Relaxed surfaces of NiWO4 (P2/c)

Miller indices refer to the conventional cell with roughly a = 4.6 Å, b = 5.7 Å, c = 4.9 Å, beta = 90.0°. A slab's termination, or an adsorbate's site, needn't be the most stable one. Unless it was free, the lattice is the bulk crystal's, which may come from another functional.

A (010) slab (8 Ni, 32 O and 8 W atoms), relaxed in r2SCAN+U:
48
Lattice="4.9182 0 0 -0.005 9.2212 0 0 0 24.6954" pbc="T T F"
O 2.733 1.19 7.484
O 4.629 3.423 7.485
O 2.733 5.803 7.481
O 4.627 8.036 7.482
Ni 1.222 2.306 7.773
Ni 1.22 6.919 7.77
W 3.682 0.001 8.461
W 3.68 4.614 8.46
O 0.298 1.028 8.914
O 2.149 3.588 8.912
O 0.297 5.639 8.913
O 2.145 8.198 8.913
O 2.79 0.996 10.142
O 4.569 3.627 10.143
O 2.79 5.606 10.141
O 4.564 8.238 10.144
W 1.223 0.006 10.55
W 1.221 4.617 10.55
Ni 3.68 2.31 11.455
Ni 3.679 6.921 11.456
O 0.475 1.197 11.668
O 1.968 3.424 11.667
O 0.473 5.808 11.668
O 1.965 8.034 11.667
O 2.936 1.197 13.049
O 4.429 3.42 13.047
O 2.934 5.804 13.047
O 4.427 8.034 13.046
Ni 1.222 2.309 13.259
Ni 1.22 6.918 13.26
W 3.683 0.002 14.165
W 3.68 4.611 14.166
O 0.335 0.993 14.572
O 2.11 3.623 14.575
O 0.331 5.602 14.573
O 2.108 8.234 14.572
O 2.757 1.029 15.802
O 4.605 3.588 15.804
O 2.753 5.64 15.803
O 4.603 8.199 15.8
W 1.222 0.005 16.253
W 1.219 4.614 16.256
Ni 3.679 2.308 16.945
Ni 3.676 6.919 16.941
O 0.273 1.192 17.231
O 2.168 3.425 17.234
O 0.27 5.803 17.233
O 2.165 8.036 17.23

A (010) slab with OH added as an adsorbate (1 H, 8 Ni, 33 O and 8 W atoms, net moment 1 μB), relaxed in r2SCAN+U with the first 16 atoms held:
50
Lattice="4.9182 0 0 -0.005 9.2212 0 0 0 24.6954" pbc="T T F"
O 2.804 1.131 6.121
O 4.561 3.484 6.12
O 2.8 5.743 6.121
O 4.56 8.094 6.122
Ni 1.223 2.307 6.515
Ni 1.221 6.918 6.515
W 3.684 0.002 7.183
W 3.68 4.612 7.183
O 0.307 1.037 7.658
O 2.14 3.578 7.657
O 0.302 5.649 7.657
O 2.138 8.189 7.658
O 2.779 1.006 8.865
O 4.585 3.613 8.864
O 2.774 5.616 8.865
O 4.584 8.223 8.866
W 1.226 0 9.295
W 1.219 4.62 9.295
Ni 3.681 2.31 10.177
Ni 3.678 6.919 10.199
O 0.468 1.192 10.406
O 1.976 3.423 10.401
O 0.468 5.808 10.415
O 1.973 8.036 10.42
O 2.936 1.195 11.788
O 4.428 3.422 11.763
O 2.926 5.811 11.796
O 4.434 8.04 11.799
Ni 1.222 2.312 11.982
Ni 1.221 6.915 12.023
W 3.711 0.03 12.91
W 3.664 4.588 12.899
O 0.346 1.012 13.314
O 2.104 3.6 13.289
O 0.31 5.596 13.33
O 2.135 8.248 13.353
O 4.563 3.542 14.506
O 2.748 5.61 14.542
O 4.623 8.181 14.534
O 2.812 1.071 14.571
W 1.187 4.574 14.988
W 1.251 9.213 14.995
Ni 3.689 6.888 15.665
Ni 3.69 2.294 15.83
O 0.316 1.121 16.026
O 2.062 3.383 15.996
O 0.352 5.727 16.052
O 2.116 8.1 16.075
O 4.249 3.087 17.337
H 0.229 2.768 17.512

A (010) slab with OH added as an adsorbate (1 H, 8 Ni, 33 O and 8 W atoms, net moment 1 μB), relaxed in r2SCAN+U with the first 16 atoms held:
50
Lattice="4.9182 0 0 -0.005 9.2212 0 0 0 24.6954" pbc="T T F"
O 2.804 1.131 6.121
O 4.561 3.484 6.12
O 2.8 5.743 6.121
O 4.56 8.094 6.122
Ni 1.223 2.307 6.515
Ni 1.221 6.918 6.515
W 3.684 0.002 7.183
W 3.68 4.612 7.183
O 0.307 1.037 7.658
O 2.14 3.578 7.657
O 0.302 5.649 7.657
O 2.138 8.189 7.658
O 2.779 1.006 8.865
O 4.585 3.613 8.864
O 2.774 5.616 8.865
O 4.584 8.223 8.866
W 1.225 0.003 9.295
W 1.22 4.616 9.295
Ni 3.681 2.306 10.186
Ni 3.679 6.922 10.189
O 0.471 1.193 10.41
O 1.974 3.421 10.406
O 0.465 5.807 10.411
O 1.977 8.038 10.413
O 2.945 1.198 11.811
O 4.424 3.423 11.774
O 2.912 5.81 11.778
O 4.448 8.043 11.78
Ni 1.223 2.305 11.998
Ni 1.221 6.923 12.008
W 3.728 0.012 12.914
W 3.647 4.599 12.888
O 0.363 1.002 13.331
O 2.091 3.612 13.304
O 0.284 5.61 13.316
O 2.163 8.23 13.334
O 4.533 3.573 14.526
O 2.733 5.636 14.538
O 4.631 8.171 14.528
O 2.834 1.045 14.609
W 1.174 4.627 14.989
W 1.267 9.185 15.014
Ni 3.683 6.904 15.676
Ni 3.677 2.362 15.778
O 1.966 3.442 16.031
O 0.406 1.075 16.069
O 0.313 5.745 16.072
O 2.128 8.056 16.087
O 4.147 2.94 17.435
H 0.157 2.685 17.58

A (010) slab with O added as an adsorbate (8 Ni, 33 O and 8 W atoms, net moment 2 μB), relaxed in r2SCAN+U with the first 16 atoms held:
49
Lattice="4.9182 0 0 -0.005 9.2212 0 0 0 24.6954" pbc="T T F"
O 2.804 1.131 6.121
O 4.561 3.484 6.12
O 2.8 5.743 6.121
O 4.56 8.094 6.122
Ni 1.223 2.307 6.515
Ni 1.221 6.918 6.515
W 3.684 0.002 7.183
W 3.68 4.612 7.183
O 0.307 1.037 7.658
O 2.14 3.578 7.657
O 0.302 5.649 7.657
O 2.138 8.189 7.658
O 2.779 1.006 8.865
O 4.585 3.613 8.864
O 2.774 5.616 8.865
O 4.584 8.223 8.866
W 1.219 4.62 9.294
W 1.221 9.22 9.295
Ni 3.682 2.31 10.177
Ni 3.678 6.92 10.202
O 0.467 1.196 10.398
O 1.978 3.428 10.402
O 0.466 5.802 10.421
O 1.969 8.03 10.416
O 2.935 1.192 11.756
O 4.425 3.422 11.794
O 2.923 5.795 11.801
O 4.427 8.022 11.801
Ni 1.224 2.309 11.974
Ni 1.215 6.919 12.023
W 3.702 0.037 12.901
W 3.647 4.587 12.918
O 0.353 1.015 13.27
O 2.092 3.602 13.311
O 2.127 8.242 13.331
O 0.308 5.574 13.361
O 2.811 1.087 14.484
O 2.743 5.648 14.534
O 4.62 8.235 14.543
O 4.548 3.526 14.589
W 1.274 0.057 14.966
W 1.196 4.603 15.003
Ni 3.682 6.945 15.663
Ni 3.735 2.355 15.921
O 0.387 1.256 15.963
O 2.165 3.49 16.016
O 0.335 5.728 16.076
O 2.12 8.153 16.052
O 3.414 1.89 17.45

A (010) slab with O added as an adsorbate (8 Ni, 33 O and 8 W atoms), relaxed in r2SCAN+U with the first 16 atoms held:
49
Lattice="4.9182 0 0 -0.005 9.2212 0 0 0 24.6954" pbc="T T F"
O 2.804 1.131 6.121
O 4.561 3.484 6.12
O 2.8 5.743 6.121
O 4.56 8.094 6.122
Ni 1.223 2.307 6.515
Ni 1.221 6.918 6.515
W 3.684 0.002 7.183
W 3.68 4.612 7.183
O 0.307 1.037 7.658
O 2.14 3.578 7.657
O 0.302 5.649 7.657
O 2.138 8.189 7.658
O 2.779 1.006 8.865
O 4.585 3.613 8.864
O 2.774 5.616 8.865
O 4.584 8.223 8.866
W 1.226 0.001 9.294
W 1.219 4.62 9.294
Ni 3.683 2.313 10.18
Ni 3.677 6.918 10.197
O 0.468 1.198 10.4
O 1.978 3.429 10.406
O 0.464 5.803 10.417
O 1.97 8.033 10.415
O 2.932 1.196 11.76
O 4.426 3.428 11.797
O 2.921 5.799 11.797
O 4.428 8.023 11.794
Ni 1.224 2.314 11.983
Ni 1.216 6.919 12.019
W 3.697 0.029 12.893
W 3.654 4.6 12.918
O 0.342 1.011 13.273
O 2.1 3.61 13.32
O 2.122 8.246 13.329
O 0.308 5.59 13.352
O 2.801 1.075 14.496
O 2.742 5.674 14.533
O 4.6 8.234 14.549
O 4.547 3.551 14.596
W 1.25 0.043 14.977
W 1.205 4.623 15.008
Ni 3.671 6.953 15.684
Ni 3.692 2.298 15.807
O 0.389 1.266 15.956
O 2.164 3.518 16.028
O 0.333 5.745 16.077
O 2.088 8.13 16.056
O 3.075 1.325 17.111

A (010) slab with O added as an adsorbate (8 Ni, 33 O and 8 W atoms), relaxed in r2SCAN+U with the first 16 atoms held:
49
Lattice="4.9182 0 0 -0.005 9.2212 0 0 0 24.6954" pbc="T T F"
O 2.804 1.131 6.121
O 4.561 3.484 6.12
O 2.8 5.743 6.121
O 4.56 8.094 6.122
Ni 1.223 2.307 6.515
Ni 1.221 6.918 6.515
W 3.684 0.002 7.183
W 3.68 4.612 7.183
O 0.307 1.037 7.658
O 2.14 3.578 7.657
O 0.302 5.649 7.657
O 2.138 8.189 7.658
O 2.779 1.006 8.865
O 4.585 3.613 8.864
O 2.774 5.616 8.865
O 4.584 8.223 8.866
W 1.227 0 9.295
W 1.219 4.62 9.295
Ni 3.682 2.309 10.177
Ni 3.679 6.92 10.199
O 0.469 1.195 10.401
O 1.976 3.427 10.405
O 0.468 5.803 10.421
O 1.971 8.032 10.417
O 2.936 1.195 11.76
O 4.426 3.425 11.785
O 2.923 5.801 11.797
O 4.43 8.027 11.796
Ni 1.224 2.308 11.982
Ni 1.219 6.924 12.026
W 3.699 0.031 12.898
W 3.652 4.59 12.908
O 0.34 1.02 13.29
O 2.098 3.608 13.312
O 2.128 8.25 13.337
O 0.302 5.588 13.355
O 2.793 1.088 14.496
O 2.733 5.66 14.531
O 4.614 8.234 14.544
O 4.551 3.542 14.569
W 1.258 0.055 14.994
W 1.195 4.619 15
Ni 3.673 6.947 15.666
Ni 3.687 2.328 15.828
O 0.35 1.239 15.994
O 2.147 3.496 16.021
O 2.091 8.12 16.049
O 0.326 5.733 16.077
O 3.119 1.531 17.234

A (010) slab with O2H added as an adsorbate (1 H, 8 Ni, 34 O and 8 W atoms, net moment 1 μB), relaxed in r2SCAN+U with the first 16 atoms held:
51
Lattice="4.9182 0 0 -0.005 9.2212 0 0 0 24.6954" pbc="T T F"
O 2.804 1.131 6.121
O 4.561 3.484 6.12
O 2.8 5.743 6.121
O 4.56 8.094 6.122
Ni 1.223 2.307 6.515
Ni 1.221 6.918 6.515
W 3.684 0.002 7.183
W 3.68 4.612 7.183
O 0.307 1.037 7.658
O 2.14 3.578 7.657
O 0.302 5.649 7.657
O 2.138 8.189 7.658
O 2.779 1.006 8.865
O 4.585 3.613 8.864
O 2.774 5.616 8.865
O 4.584 8.223 8.866
W 1.225 0.004 9.295
W 1.22 4.617 9.294
Ni 3.682 2.312 10.184
Ni 3.679 6.92 10.19
O 0.469 1.196 10.407
O 1.976 3.425 10.408
O 0.463 5.803 10.411
O 1.975 8.035 10.41
O 2.934 1.197 11.78
O 4.429 3.422 11.794
O 2.919 5.797 11.781
O 4.439 8.035 11.784
Ni 1.223 2.313 11.999
Ni 1.22 6.919 12.007
W 3.703 0.02 12.896
W 3.66 4.606 12.906
O 0.346 1.005 13.312
O 2.103 3.611 13.33
O 0.297 5.615 13.327
O 2.141 8.226 13.32
O 2.808 1.03 14.541
O 2.739 5.655 14.522
O 4.616 8.198 14.536
O 4.568 3.572 14.568
W 1.189 4.625 15.006
W 1.257 9.216 14.992
Ni 3.678 6.92 15.645
Ni 3.681 2.292 15.789
O 0.431 1.153 16.048
O 2.082 3.536 16.083
O 0.32 5.759 16.082
O 2.109 8.081 16.082
O 2.936 1.521 17.521
O 3.563 0.466 18.043
H 2.995 0.231 18.802

A (010) slab with O2H added as an adsorbate (1 H, 8 Ni, 34 O and 8 W atoms, net moment 1 μB), relaxed in r2SCAN+U with the first 16 atoms held:
51
Lattice="4.9182 0 0 -0.005 9.2212 0 0 0 24.6954" pbc="T T F"
O 2.804 1.131 6.121
O 4.561 3.484 6.12
O 2.8 5.743 6.121
O 4.56 8.094 6.122
Ni 1.223 2.307 6.515
Ni 1.221 6.918 6.515
W 3.684 0.002 7.183
W 3.68 4.612 7.183
O 0.307 1.037 7.658
O 2.14 3.578 7.657
O 0.302 5.649 7.657
O 2.138 8.189 7.658
O 2.779 1.006 8.865
O 4.585 3.613 8.864
O 2.774 5.616 8.865
O 4.584 8.223 8.866
W 1.225 0.003 9.296
W 1.22 4.616 9.295
Ni 3.683 2.313 10.183
Ni 3.678 6.918 10.194
O 0.47 1.194 10.41
O 1.974 3.424 10.408
O 0.462 5.804 10.41
O 1.976 8.034 10.412
O 2.934 1.195 11.775
O 4.425 3.42 11.791
O 2.918 5.797 11.784
O 4.442 8.035 11.795
Ni 1.22 2.316 12
Ni 1.219 6.912 12.007
W 3.702 0.027 12.896
W 3.66 4.604 12.91
O 0.343 1.006 13.323
O 2.101 3.608 13.326
O 0.293 5.616 13.327
O 2.141 8.222 13.321
O 2.811 1.025 14.531
O 2.741 5.646 14.53
O 4.564 3.568 14.56
O 4.619 8.201 14.555
W 1.186 4.614 15.005
W 1.268 9.191 14.98
Ni 3.69 6.899 15.67
Ni 3.669 2.283 15.801
O 0.487 1.162 16.089
O 2.056 3.507 16.078
O 0.328 5.754 16.077
O 2.126 8.076 16.06
H 1.361 1.511 17.334
O 3.225 1.526 17.628
O 2.01 1.489 18.131

A (010) slab with O2H added as an adsorbate (1 H, 8 Ni, 34 O and 8 W atoms, net moment 1 μB), relaxed in r2SCAN+U with the first 16 atoms held:
51
Lattice="4.9182 0 0 -0.005 9.2212 0 0 0 24.6954" pbc="T T F"
O 2.804 1.131 6.121
O 4.561 3.484 6.12
O 2.8 5.743 6.121
O 4.56 8.094 6.122
Ni 1.223 2.307 6.515
Ni 1.221 6.918 6.515
W 3.684 0.002 7.183
W 3.68 4.612 7.183
O 0.307 1.037 7.658
O 2.14 3.578 7.657
O 0.302 5.649 7.657
O 2.138 8.189 7.658
O 2.779 1.006 8.865
O 4.585 3.613 8.864
O 2.774 5.616 8.865
O 4.584 8.223 8.866
W 1.225 0.003 9.295
W 1.221 4.616 9.296
Ni 3.682 2.309 10.182
Ni 3.679 6.92 10.193
O 0.471 1.197 10.406
O 1.976 3.426 10.412
O 0.464 5.802 10.414
O 1.975 8.033 10.41
O 2.935 1.197 11.774
O 4.428 3.423 11.791
O 2.917 5.796 11.795
O 4.438 8.034 11.78
Ni 1.225 2.308 12.001
Ni 1.219 6.925 12.008
W 3.702 0.019 12.895
W 3.659 4.596 12.908
O 0.341 1.008 13.308
O 2.105 3.61 13.342
O 0.296 5.617 13.335
O 2.143 8.222 13.318
O 2.803 1.039 14.526
O 4.617 8.202 14.531
O 4.566 3.583 14.558
O 2.737 5.65 14.551
W 1.263 0.001 14.994
W 1.174 4.651 14.999
Ni 3.667 6.949 15.67
Ni 3.692 2.278 15.782
O 0.434 1.158 16.047
O 2.019 3.524 16.126
O 0.31 5.778 16.067
O 2.113 8.093 16.077
H 1.833 2.773 17.443
O 3.197 1.564 17.638
O 2.133 2.119 18.178

A (010) slab (8 Ni, 32 O and 8 W atoms), relaxed in r2SCAN+U with the first 16 atoms held:
48
Lattice="4.9182 0 0 -0.005 9.2212 0 0 0 24.6954" pbc="T T F"
O 2.804 1.131 6.121
O 4.561 3.484 6.12
O 2.8 5.743 6.121
O 4.56 8.094 6.122
Ni 1.223 2.307 6.515
Ni 1.221 6.918 6.515
W 3.684 0.002 7.183
W 3.68 4.612 7.183
O 0.307 1.037 7.658
O 2.14 3.578 7.657
O 0.302 5.649 7.657
O 2.138 8.189 7.658
O 2.779 1.006 8.865
O 4.585 3.613 8.864
O 2.774 5.616 8.865
O 4.584 8.223 8.866
W 1.225 0.004 9.296
W 1.221 4.614 9.296
Ni 3.682 2.309 10.186
Ni 3.679 6.92 10.187
O 0.47 1.194 10.411
O 1.976 3.424 10.411
O 0.466 5.804 10.411
O 1.974 8.035 10.411
O 2.929 1.193 11.782
O 4.435 3.424 11.782
O 2.926 5.804 11.782
O 4.433 8.034 11.783
Ni 1.223 2.309 12.007
Ni 1.22 6.919 12.007
W 3.683 0.004 12.898
W 3.681 4.614 12.898
O 0.318 1.005 13.329
O 2.127 3.612 13.329
O 0.315 5.616 13.329
O 2.125 8.223 13.329
O 2.763 1.039 14.536
O 4.601 3.578 14.536
O 2.76 5.649 14.536
O 4.599 8.189 14.537
W 1.225 0.003 15.012
W 1.222 4.613 15.012
Ni 3.682 2.308 15.679
Ni 3.68 6.918 15.679
O 0.343 1.131 16.075
O 2.104 3.485 16.075
O 0.341 5.741 16.075
O 2.101 8.096 16.075
